Relaxed structures from a DFT study of HCN adsorbed on Ir(111) precovered with 6.8 CN per nm²

They can include metastable forms and reference structures, such as a clean host or a free molecule. Learned potentials proposed many of the starting structures, and made any amorphous part.

A slab (C8HIr96N8), relaxed in rev-vdW-DF2 with the first 64 atoms held:
113
Lattice="10.9144 0 0 -5.4572 9.4522 0 0 0 27.5" pbc="T T F"
Ir 1.364 0.788 6
Ir 4.093 0.788 6
Ir 6.822 0.788 6
Ir 9.55 0.788 6
Ir 0 3.151 6
Ir 2.729 3.151 6
Ir 5.457 3.151 6
Ir 8.186 3.151 6
Ir -1.364 5.514 6
Ir 1.364 5.514 6
Ir 4.093 5.514 6
Ir 6.822 5.514 6
Ir -2.729 7.877 6
Ir 0 7.877 6
Ir 2.729 7.877 6
Ir 5.457 7.877 6
Ir 0 0 8.228
Ir 2.729 0 8.228
Ir 5.457 0 8.228
Ir 8.186 0 8.228
Ir -1.364 2.363 8.228
Ir 1.364 2.363 8.228
Ir 4.093 2.363 8.228
Ir 6.822 2.363 8.228
Ir -2.729 4.726 8.228
Ir 0 4.726 8.228
Ir 2.729 4.726 8.228
Ir 5.457 4.726 8.228
Ir -4.093 7.089 8.228
Ir -1.364 7.089 8.228
Ir 1.364 7.089 8.228
Ir 4.093 7.089 8.228
Ir 0 1.575 10.456
Ir 2.729 1.575 10.456
Ir 5.457 1.575 10.456
Ir 8.186 1.575 10.456
Ir -1.364 3.938 10.456
Ir 1.364 3.938 10.456
Ir 4.093 3.938 10.456
Ir 6.822 3.938 10.456
Ir -2.729 6.301 10.456
Ir 0 6.301 10.456
Ir 2.729 6.301 10.456
Ir 5.457 6.301 10.456
Ir -4.093 8.665 10.456
Ir -1.364 8.665 10.456
Ir 1.364 8.665 10.456
Ir 4.093 8.665 10.456
Ir 1.364 0.788 12.684
Ir 4.093 0.788 12.684
Ir 6.822 0.788 12.684
Ir 9.55 0.788 12.684
Ir 0 3.151 12.684
Ir 2.729 3.151 12.684
Ir 5.457 3.151 12.684
Ir 8.186 3.151 12.684
Ir -1.364 5.514 12.684
Ir 1.364 5.514 12.684
Ir 4.093 5.514 12.684
Ir 6.822 5.514 12.684
Ir -2.729 7.877 12.684
Ir 0 7.877 12.684
Ir 2.729 7.877 12.684
Ir 5.457 7.877 12.684
Ir 0.01 0.003 14.9
Ir 2.735 0.001 14.923
Ir 1.367 2.355 14.892
Ir 4.116 2.361 14.876
Ir 6.834 2.366 14.895
Ir 9.54 2.353 14.908
Ir -0.015 4.729 14.902
Ir 2.739 4.728 14.89
Ir 5.47 4.735 14.942
Ir -4.081 7.067 14.932
Ir -1.367 7.085 14.942
Ir 1.355 7.106 14.918
Ir 4.086 7.077 14.921
Ir 0.009 9.438 14.905
Ir 2.747 9.444 14.907
Ir -2.721 4.717 14.956
Ir 5.454 1.565 17.023
Ir 1.367 3.93 17
Ir 2.732 1.548 17.112
Ir 8.185 1.551 17.122
Ir -1.37 3.923 17.115
Ir 4.106 3.931 17.139
Ir 0.002 6.3 17.145
Ir 2.747 6.276 17.104
Ir 5.465 6.25 17.129
Ir 4.13 8.648 17.112
Ir -4.062 8.695 17.054
Ir 1.362 8.657 17.101
Ir 0.031 1.545 17.161
Ir 6.809 3.91 17.177
Ir -2.704 6.29 17.173
Ir -1.369 8.683 17.18
C 7.583 0.618 18.738
C -0.406 2.618 18.737
C 3.386 3.044 18.727
C 1.141 6.099 18.726
C 4.832 7.764 18.716
C 6.683 3.68 19.115
N -2.683 6.204 19.144
C -1.372 8.802 19.129
N 2.798 2.223 19.379
N -0.855 3.526 19.384
N 2.152 6.017 19.371
N 5.347 6.931 19.411
N 1.641 9.19 19.393
N 6.611 3.536 20.277
C -2.686 6.107 20.29
N -1.417 8.83 20.3
H -2.693 6.019 21.363

A slab (C8HIr96N8), relaxed in rev-vdW-DF2 with the first 64 atoms held:
113
Lattice="10.9144 0 0 -5.4572 9.4522 0 0 0 27.5" pbc="T T F"
Ir 1.364 0.788 6
Ir 4.093 0.788 6
Ir 6.822 0.788 6
Ir 9.55 0.788 6
Ir 0 3.151 6
Ir 2.729 3.151 6
Ir 5.457 3.151 6
Ir 8.186 3.151 6
Ir -1.364 5.514 6
Ir 1.364 5.514 6
Ir 4.093 5.514 6
Ir 6.822 5.514 6
Ir -2.729 7.877 6
Ir 0 7.877 6
Ir 2.729 7.877 6
Ir 5.457 7.877 6
Ir 0 0 8.228
Ir 2.729 0 8.228
Ir 5.457 0 8.228
Ir 8.186 0 8.228
Ir -1.364 2.363 8.228
Ir 1.364 2.363 8.228
Ir 4.093 2.363 8.228
Ir 6.822 2.363 8.228
Ir -2.729 4.726 8.228
Ir 0 4.726 8.228
Ir 2.729 4.726 8.228
Ir 5.457 4.726 8.228
Ir -4.093 7.089 8.228
Ir -1.364 7.089 8.228
Ir 1.364 7.089 8.228
Ir 4.093 7.089 8.228
Ir 0 1.575 10.456
Ir 2.729 1.575 10.456
Ir 5.457 1.575 10.456
Ir 8.186 1.575 10.456
Ir -1.364 3.938 10.456
Ir 1.364 3.938 10.456
Ir 4.093 3.938 10.456
Ir 6.822 3.938 10.456
Ir -2.729 6.301 10.456
Ir 0 6.301 10.456
Ir 2.729 6.301 10.456
Ir 5.457 6.301 10.456
Ir -4.093 8.665 10.456
Ir -1.364 8.665 10.456
Ir 1.364 8.665 10.456
Ir 4.093 8.665 10.456
Ir 1.364 0.788 12.684
Ir 4.093 0.788 12.684
Ir 6.822 0.788 12.684
Ir 9.55 0.788 12.684
Ir 0 3.151 12.684
Ir 2.729 3.151 12.684
Ir 5.457 3.151 12.684
Ir 8.186 3.151 12.684
Ir -1.364 5.514 12.684
Ir 1.364 5.514 12.684
Ir 4.093 5.514 12.684
Ir 6.822 5.514 12.684
Ir -2.729 7.877 12.684
Ir 0 7.877 12.684
Ir 2.729 7.877 12.684
Ir 5.457 7.877 12.684
Ir 0.014 0.003 14.906
Ir 1.365 2.348 14.891
Ir 4.103 2.348 14.877
Ir 6.826 2.36 14.89
Ir 9.533 2.351 14.909
Ir -0.018 4.73 14.902
Ir 2.73 4.723 14.888
Ir 5.463 4.722 14.909
Ir -4.076 7.079 14.919
Ir -1.375 7.083 14.947
Ir 1.347 7.102 14.922
Ir 4.083 7.077 14.923
Ir -2.73 9.442 14.943
Ir -0.003 9.432 14.911
Ir 2.748 9.441 14.917
Ir 8.188 4.715 14.957
Ir 5.442 1.568 17.022
Ir 1.358 3.929 16.999
Ir 0.004 1.571 17.142
Ir 2.722 1.554 17.104
Ir 8.167 1.568 17.121
Ir -1.38 3.928 17.114
Ir 4.103 3.938 17.14
Ir 5.438 6.243 17.052
Ir 2.766 6.282 17.123
Ir 4.091 8.626 17.087
Ir -4.083 8.672 17.146
Ir 1.364 8.654 17.105
Ir 6.793 3.917 17.183
Ir -2.72 6.276 17.177
Ir -0.003 6.299 17.153
Ir -1.374 8.68 17.181
C 7.548 0.641 18.733
C -0.432 2.618 18.74
C 3.371 3.046 18.72
C 1.148 6.093 18.724
C 5.694 8.425 18.72
C 6.642 3.721 19.123
C -1.368 8.799 19.131
N -2.732 6.218 19.153
N 2.776 2.228 19.37
N -0.878 3.522 19.395
N 2.164 6.014 19.364
N 4.706 8.306 19.393
N 1.601 9.202 19.372
N 6.549 3.612 20.287
C -2.704 6.142 20.301
N -1.412 8.822 20.302
H -2.675 6.069 21.375

A slab (C8HIr96N8), relaxed in rev-vdW-DF2 with the first 64 atoms held:
113
Lattice="10.9144 0 0 -5.4572 9.4522 0 0 0 27.5" pbc="T T F"
Ir 1.364 0.788 6
Ir 4.093 0.788 6
Ir 6.822 0.788 6
Ir 9.55 0.788 6
Ir 0 3.151 6
Ir 2.729 3.151 6
Ir 5.457 3.151 6
Ir 8.186 3.151 6
Ir -1.364 5.514 6
Ir 1.364 5.514 6
Ir 4.093 5.514 6
Ir 6.822 5.514 6
Ir -2.729 7.877 6
Ir 0 7.877 6
Ir 2.729 7.877 6
Ir 5.457 7.877 6
Ir 0 0 8.228
Ir 2.729 0 8.228
Ir 5.457 0 8.228
Ir 8.186 0 8.228
Ir -1.364 2.363 8.228
Ir 1.364 2.363 8.228
Ir 4.093 2.363 8.228
Ir 6.822 2.363 8.228
Ir -2.729 4.726 8.228
Ir 0 4.726 8.228
Ir 2.729 4.726 8.228
Ir 5.457 4.726 8.228
Ir -4.093 7.089 8.228
Ir -1.364 7.089 8.228
Ir 1.364 7.089 8.228
Ir 4.093 7.089 8.228
Ir 0 1.575 10.456
Ir 2.729 1.575 10.456
Ir 5.457 1.575 10.456
Ir 8.186 1.575 10.456
Ir -1.364 3.938 10.456
Ir 1.364 3.938 10.456
Ir 4.093 3.938 10.456
Ir 6.822 3.938 10.456
Ir -2.729 6.301 10.456
Ir 0 6.301 10.456
Ir 2.729 6.301 10.456
Ir 5.457 6.301 10.456
Ir -4.093 8.665 10.456
Ir -1.364 8.665 10.456
Ir 1.364 8.665 10.456
Ir 4.093 8.665 10.456
Ir 1.364 0.788 12.684
Ir 4.093 0.788 12.684
Ir 6.822 0.788 12.684
Ir 9.55 0.788 12.684
Ir 0 3.151 12.684
Ir 2.729 3.151 12.684
Ir 5.457 3.151 12.684
Ir 8.186 3.151 12.684
Ir -1.364 5.514 12.684
Ir 1.364 5.514 12.684
Ir 4.093 5.514 12.684
Ir 6.822 5.514 12.684
Ir -2.729 7.877 12.684
Ir 0 7.877 12.684
Ir 2.729 7.877 12.684
Ir 5.457 7.877 12.684
Ir 8.188 0.016 14.91
Ir -1.347 2.359 14.909
Ir 1.373 2.358 14.888
Ir 4.105 2.37 14.917
Ir 6.819 2.358 14.914
Ir -2.711 4.737 14.908
Ir 0.004 4.734 14.921
Ir 2.736 4.72 14.903
Ir 5.485 4.726 14.906
Ir -4.074 7.091 14.948
Ir -1.351 7.083 14.947
Ir 1.373 7.079 14.89
Ir 4.115 7.083 14.9
Ir -2.725 9.428 14.907
Ir 0.008 9.431 14.908
Ir 5.453 9.436 14.925
Ir 2.747 1.601 17.026
Ir -1.309 3.93 17.047
Ir 2.722 6.267 17.02
Ir 0.009 1.574 17.131
Ir 5.46 1.579 17.102
Ir 8.229 1.56 17.099
Ir 4.093 3.91 17.122
Ir 6.851 3.914 17.114
Ir 5.481 6.285 17.141
Ir -4.078 8.617 17.131
Ir 4.123 8.64 17.105
Ir -1.346 8.655 17.142
Ir 1.393 8.656 17.105
Ir 1.386 3.912 17.191
Ir -2.712 6.298 17.181
Ir 0.031 6.288 17.191
C 4.542 0.259 18.738
C 0.734 0.675 18.714
C 7.598 3.037 18.706
C 4.815 5.368 18.738
C 2.513 8.454 18.706
C 1.347 3.712 19.132
C -2.814 6.211 19.133
N 0.12 6.372 19.164
N 5.013 1.153 19.388
N 8.178 2.218 19.369
N 4.311 4.494 19.39
N 3.484 8.357 19.405
N -4.158 9.29 19.368
N 1.262 3.593 20.296
N -2.847 6.123 20.301
C 0.112 6.33 20.315
H 0.089 6.269 21.39

A slab (C8HIr96N8), relaxed in rev-vdW-DF2 with the first 64 atoms held:
113
Lattice="10.9144 0 0 -5.4572 9.4522 0 0 0 27.5" pbc="T T F"
Ir 1.364 0.788 6
Ir 4.093 0.788 6
Ir 6.822 0.788 6
Ir 9.55 0.788 6
Ir 0 3.151 6
Ir 2.729 3.151 6
Ir 5.457 3.151 6
Ir 8.186 3.151 6
Ir -1.364 5.514 6
Ir 1.364 5.514 6
Ir 4.093 5.514 6
Ir 6.822 5.514 6
Ir -2.729 7.877 6
Ir 0 7.877 6
Ir 2.729 7.877 6
Ir 5.457 7.877 6
Ir 0 0 8.228
Ir 2.729 0 8.228
Ir 5.457 0 8.228
Ir 8.186 0 8.228
Ir -1.364 2.363 8.228
Ir 1.364 2.363 8.228
Ir 4.093 2.363 8.228
Ir 6.822 2.363 8.228
Ir -2.729 4.726 8.228
Ir 0 4.726 8.228
Ir 2.729 4.726 8.228
Ir 5.457 4.726 8.228
Ir -4.093 7.089 8.228
Ir -1.364 7.089 8.228
Ir 1.364 7.089 8.228
Ir 4.093 7.089 8.228
Ir 0 1.575 10.456
Ir 2.729 1.575 10.456
Ir 5.457 1.575 10.456
Ir 8.186 1.575 10.456
Ir -1.364 3.938 10.456
Ir 1.364 3.938 10.456
Ir 4.093 3.938 10.456
Ir 6.822 3.938 10.456
Ir -2.729 6.301 10.456
Ir 0 6.301 10.456
Ir 2.729 6.301 10.456
Ir 5.457 6.301 10.456
Ir -4.093 8.665 10.456
Ir -1.364 8.665 10.456
Ir 1.364 8.665 10.456
Ir 4.093 8.665 10.456
Ir 1.364 0.788 12.684
Ir 4.093 0.788 12.684
Ir 6.822 0.788 12.684
Ir 9.55 0.788 12.684
Ir 0 3.151 12.684
Ir 2.729 3.151 12.684
Ir 5.457 3.151 12.684
Ir 8.186 3.151 12.684
Ir -1.364 5.514 12.684
Ir 1.364 5.514 12.684
Ir 4.093 5.514 12.684
Ir 6.822 5.514 12.684
Ir -2.729 7.877 12.684
Ir 0 7.877 12.684
Ir 2.729 7.877 12.684
Ir 5.457 7.877 12.684
Ir 0.002 0.006 14.902
Ir 2.729 0 14.89
Ir 8.193 0.003 14.922
Ir 9.553 2.348 14.914
Ir 1.377 2.367 14.923
Ir 4.097 2.364 14.899
Ir 6.829 2.357 14.899
Ir -2.72 4.719 14.903
Ir 0.01 4.719 14.889
Ir 2.741 4.716 14.905
Ir 5.467 4.736 14.939
Ir -4.083 7.075 14.917
Ir 1.366 7.089 14.914
Ir 4.096 7.088 14.888
Ir 0.013 9.439 14.918
Ir -1.347 7.091 14.957
Ir 5.485 1.583 17.028
Ir -1.347 3.937 17.031
Ir 2.755 6.3 17.032
Ir -4.069 8.664 17.034
Ir 2.738 1.586 17.143
Ir 1.4 3.917 17.144
Ir 6.839 3.942 17.14
Ir 0.009 6.322 17.129
Ir 5.486 6.278 17.124
Ir -1.336 8.639 17.129
Ir 4.109 8.68 17.135
Ir 0.024 1.576 17.159
Ir 8.23 1.573 17.188
Ir 4.118 3.935 17.163
Ir -2.709 6.294 17.166
Ir 1.387 8.669 17.159
C 3.34 0.61 18.728
C 0.881 4.941 18.726
C 4.695 7.701 18.726
N 7.8 2.248 19.003
C 0.059 1.589 19.113
C 7.143 3.298 19.117
C 4.133 3.816 19.112
C -2.699 6.166 19.112
C 1.491 8.715 19.106
N 0.367 5.837 19.348
N 5.171 6.789 19.353
N -1.622 9.159 19.354
H 6.776 3.834 20.007
N 0.085 1.6 20.286
N 4.184 3.684 20.277
N -2.721 6.006 20.275
N 1.603 8.778 20.273

A slab (C7Ir96N7), relaxed in rev-vdW-DF2 with the first 64 atoms held:
110
Lattice="10.9144 0 0 -5.4572 9.4522 0 0 0 27.5" pbc="T T F"
Ir 1.364 0.788 6
Ir 4.093 0.788 6
Ir 6.822 0.788 6
Ir 9.55 0.788 6
Ir 0 3.151 6
Ir 2.729 3.151 6
Ir 5.457 3.151 6
Ir 8.186 3.151 6
Ir -1.364 5.514 6
Ir 1.364 5.514 6
Ir 4.093 5.514 6
Ir 6.822 5.514 6
Ir -2.729 7.877 6
Ir 0 7.877 6
Ir 2.729 7.877 6
Ir 5.457 7.877 6
Ir 0 0 8.228
Ir 2.729 0 8.228
Ir 5.457 0 8.228
Ir 8.186 0 8.228
Ir -1.364 2.363 8.228
Ir 1.364 2.363 8.228
Ir 4.093 2.363 8.228
Ir 6.822 2.363 8.228
Ir -2.729 4.726 8.228
Ir 0 4.726 8.228
Ir 2.729 4.726 8.228
Ir 5.457 4.726 8.228
Ir -4.093 7.089 8.228
Ir -1.364 7.089 8.228
Ir 1.364 7.089 8.228
Ir 4.093 7.089 8.228
Ir 0 1.575 10.456
Ir 2.729 1.575 10.456
Ir 5.457 1.575 10.456
Ir 8.186 1.575 10.456
Ir -1.364 3.938 10.456
Ir 1.364 3.938 10.456
Ir 4.093 3.938 10.456
Ir 6.822 3.938 10.456
Ir -2.729 6.301 10.456
Ir 0 6.301 10.456
Ir 2.729 6.301 10.456
Ir 5.457 6.301 10.456
Ir -4.093 8.665 10.456
Ir -1.364 8.665 10.456
Ir 1.364 8.665 10.456
Ir 4.093 8.665 10.456
Ir 1.364 0.788 12.684
Ir 4.093 0.788 12.684
Ir 6.822 0.788 12.684
Ir 9.55 0.788 12.684
Ir 0 3.151 12.684
Ir 2.729 3.151 12.684
Ir 5.457 3.151 12.684
Ir 8.186 3.151 12.684
Ir -1.364 5.514 12.684
Ir 1.364 5.514 12.684
Ir 4.093 5.514 12.684
Ir 6.822 5.514 12.684
Ir -2.729 7.877 12.684
Ir 0 7.877 12.684
Ir 2.729 7.877 12.684
Ir 5.457 7.877 12.684
Ir 0.006 0.004 14.896
Ir 2.731 0.003 14.911
Ir 1.363 2.358 14.896
Ir 4.115 2.363 14.881
Ir 6.831 2.371 14.902
Ir 9.535 2.352 14.913
Ir -0.01 4.719 14.896
Ir 2.741 4.726 14.895
Ir 5.465 4.733 14.949
Ir -1.358 7.079 14.91
Ir 1.361 7.106 14.916
Ir 4.084 7.078 14.925
Ir 6.828 7.062 14.925
Ir 0.004 9.44 14.908
Ir 2.743 9.447 14.908
Ir -2.724 4.721 14.969
Ir 5.443 1.552 17.029
Ir 1.371 3.925 17.005
Ir -4.089 8.705 17.036
Ir 2.734 1.544 17.119
Ir 8.183 1.551 17.129
Ir -1.38 3.928 17.127
Ir -2.71 6.268 17.131
Ir 0.011 6.282 17.123
Ir 2.747 6.276 17.105
Ir 5.466 6.253 17.137
Ir 1.349 8.654 17.1
Ir 4.124 8.651 17.126
Ir 0.029 1.545 17.165
Ir 4.104 3.926 17.154
Ir 6.821 3.931 17.19
Ir -1.367 8.681 17.158
C 7.497 0.646 18.733
C -0.388 2.634 18.733
C 3.49 2.97 18.75
C 1.139 6.088 18.717
C -2.018 7.748 18.748
C 4.804 7.745 18.727
C 6.758 3.777 19.135
N 2.991 2.079 19.385
N -0.826 3.556 19.371
N 2.147 6.012 19.367
N -2.531 6.857 19.373
N 5.325 6.883 19.384
N 1.47 9.257 19.374
N 6.689 3.611 20.294
